Relaxed surfaces of BeGeSb2 (I-42d)

Miller indices refer to the conventional cell with roughly a = 5.9 Å, c = 11.9 Å. A slab's termination, or an adsorbate's site, needn't be the most stable one. Unless it was free, the lattice is the bulk crystal's, which may come from another functional.

A (112) slab (8 Be, 8 Ge and 16 Sb atoms), relaxed in r2SCAN+rVV10 with the first 16 atoms held:
32
Lattice="7.1809 0 0 0 8.2668 0 0 0 25.3666" pbc="T T F"
Sb 4.884 4.009 10.52
Sb 1.294 6.324 10.52
Sb 4.741 0.124 10.723
Sb 1.15 1.942 10.723
Be 2.422 0 11.467
Be 6.013 2.067 11.467
Ge 2.422 4.133 11.467
Ge 6.013 6.2 11.467
Sb 6.095 2.191 13.9
Sb 2.505 8.143 13.9
Sb 2.362 4.258 14.103
Sb 5.952 6.076 14.103
Ge 0.043 0 14.847
Ge 3.634 2.067 14.847
Be 0.043 4.133 14.847
Be 3.634 6.2 14.847
Sb 3.626 2.115 6.966
Sb 0.036 8.218 6.966
Sb 7.099 4.27 7.666
Sb 3.508 6.064 7.666
Be 4.751 4.03 8.011
Be 1.161 6.304 8.011
Ge 4.824 0.028 8.073
Ge 1.233 2.039 8.073
Sb 0.045 4.146 17.296
Sb 3.636 6.187 17.296
Sb 0.056 0.011 17.498
Sb 3.646 2.055 17.498
Be 1.241 2.111 17.662
Be 4.831 8.223 17.662
Ge 4.882 4.187 18.603
Ge 1.292 6.147 18.603

A (110) slab (6 Be, 6 Ge and 12 Sb atoms), relaxed in r2SCAN+rVV10:
24
Lattice="7.1809 0 0 -2.4224 6.76 0 0 0 24.862" pbc="T T F"
Sb 3.555 2.691 6.996
Sb -1.331 5.882 7.041
Ge 3.368 0.251 7.705
Be 5.682 3.542 7.761
Sb 0.146 2.595 9.225
Be 2.499 3.255 9.22
Ge -2.369 6.714 9.332
Sb 2.375 5.702 9.438
Sb 3.603 2.378 11.223
Ge -1.114 3.323 11.438
Be 1.224 6.698 11.398
Sb -1.092 5.966 11.528
Sb 2.498 5.966 13.334
Ge 2.476 3.323 13.424
Be -2.367 6.698 13.464
Sb 0.012 2.378 13.64
Sb -1.216 5.702 15.424
Ge 1.222 6.714 15.531
Sb 3.737 2.595 15.637
Be -1.091 3.255 15.642
Be 2.091 3.542 17.102
Ge 6.958 0.251 17.157
Sb 2.26 5.882 17.821
Sb -0.035 2.691 17.866

A (211) slab (10 Be, 10 Ge and 20 Sb atoms), relaxed in r2SCAN+rVV10 with the first 15 atoms held:
40
Lattice="7.1809 0 0 0.0432 10.9501 0 0 0 26.8732" pbc="T T F"
Sb 2.483 2.211 11.363
Ge 3.634 8.61 11.606
Sb 1.172 9.439 12.078
Ge 2.422 4.7 12.243
Sb 7.142 5.623 12.486
Be 1.211 0.79 12.881
Sb 6.074 1.525 13.047
Be 0.043 7.83 13.519
Sb 4.906 8.471 13.915
Ge 6.013 3.919 14.157
Sb 3.551 4.749 14.63
Ge 4.802 0.009 14.795
Sb 2.34 0.933 15.037
Be 3.634 7.049 15.433
Sb 1.315 7.785 15.599
Sb 2.297 3.966 7.399
Sb 1.188 10.883 7.786
Ge 4.178 2.292 7.966
Be 3.482 0.123 8.275
Sb 7.09 6.928 8.464
Be 2.05 5.951 8.817
Ge 1.144 2.249 9.05
Sb 5.953 3.257 9.572
Ge 0.194 9.255 9.625
Sb 4.928 10.257 10.009
Be 6.095 5.581 10.256
Sb 3.74 6.22 10.498
Be 4.793 1.575 10.976
Be 2.497 3.122 16.141
Sb 0.154 3.75 16.501
Ge 1.268 10.135 16.779
Sb 5.89 0.088 17.219
Ge 0.182 6.26 17.354
Be 5.6 2.494 17.584
Sb 4.925 7.159 17.57
Be 4.446 9.389 18.209
Sb 3.427 2.904 18.517
Ge 3.405 5.455 18.734
Sb 2.275 9.675 19.211
Sb 1.423 6.903 19.649

A (114) slab (10 Be, 10 Ge and 20 Sb atoms), relaxed in r2SCAN+rVV10 with the first 16 atoms held:
40
Lattice="8.2668 0 0 4.1334 10.14 0 0 0 25.1952" pbc="T T F"
Sb 10.209 6.021 10.73
Ge 2.067 3.385 10.802
Be 6.2 3.385 10.802
Sb 6.324 5.819 10.874
Sb 4.258 9.407 11.927
Ge 4.133 6.77 11.999
Be 8.267 6.77 11.999
Sb 8.143 9.204 12.071
Sb 6.076 2.652 13.124
Be 2.067 0.015 13.196
Ge 6.2 0.015 13.196
Sb 2.191 2.449 13.268
Sb 8.391 6.037 14.321
Be 4.133 3.4 14.393
Ge 8.267 3.4 14.393
Sb 4.009 5.834 14.465
Sb 4.048 6.301 6.863
Sb 8.212 6.356 6.947
Ge 9.252 4.169 7.736
Be 3.242 4.277 7.836
Sb 6.093 9.458 8.143
Be 10.332 6.565 8.346
Ge 6.081 6.831 8.437
Sb 10.51 8.949 8.864
Ge 4.089 0.011 9.501
Be 0.09 0.067 9.523
Sb 4.255 2.707 9.48
Sb 8.143 2.56 9.576
Sb 6.292 9.397 15.521
Ge 6.24 6.757 15.634
Be 10.292 6.772 15.613
Sb 10.349 9.242 15.702
Be 0.061 0.07 16.249
Sb 4.294 2.643 16.749
Sb 8.176 2.377 16.887
Ge 8.269 10.065 17.258
Ge 2.044 3.778 17.459
Be 6.314 3.769 17.479
Sb 9.667 6.175 18.036
Sb 6.77 6.029 18.144

A (116) slab (12 Be, 12 Ge and 24 Sb atoms), relaxed in r2SCAN+rVV10 with the first 16 atoms held:
48
Lattice="8.2668 0 0 0 13.7203 0 0 0 23.6205" pbc="T T F"
Ge 2.067 1.902 10.678
Be 6.2 1.902 10.678
Ge 0 8.762 10.678
Be 4.133 8.762 10.678
Sb 1.942 4.51 11.067
Sb 0.124 11.37 11.067
Sb 6.324 4.286 11.173
Sb 4.009 11.146 11.173
Be 0 5.026 12.447
Ge 4.133 5.026 12.447
Be 2.067 11.886 12.447
Ge 6.2 11.886 12.447
Sb 6.076 0.774 12.836
Sb 4.258 7.635 12.836
Sb 2.191 0.55 12.942
Sb 8.143 7.41 12.942
Sb 4.025 5.233 7.296
Sb 6.308 12.094 7.296
Sb 0.038 5.325 7.383
Sb 2.029 12.185 7.383
Ge 1.028 3.007 7.744
Ge 1.039 9.867 7.744
Be 3.314 3.04 7.807
Be 7.02 9.9 7.807
Be 2.115 5.571 8.817
Ge 6.115 5.577 8.833
Ge 4.219 12.437 8.833
Be 8.218 12.432 8.817
Sb 8.154 1.188 9.344
Sb 4.256 1.362 9.298
Sb 2.18 8.049 9.344
Sb 6.077 8.222 9.298
Be 4.185 1.138 14.252
Ge 8.226 1.236 14.293
Be 6.149 7.998 14.252
Ge 2.107 8.096 14.293
Sb 3.988 3.528 14.699
Sb 0.115 3.924 14.665
Sb 6.346 10.388 14.699
Sb 1.952 10.785 14.665
Be 2.179 4.814 15.585
Ge 6.081 4.771 15.604
Ge 4.253 11.631 15.604
Be 8.155 11.674 15.585
Sb 4.808 0.205 16.547
Sb 5.526 7.065 16.547
Sb 7.706 0.072 16.632
Sb 2.628 6.932 16.632
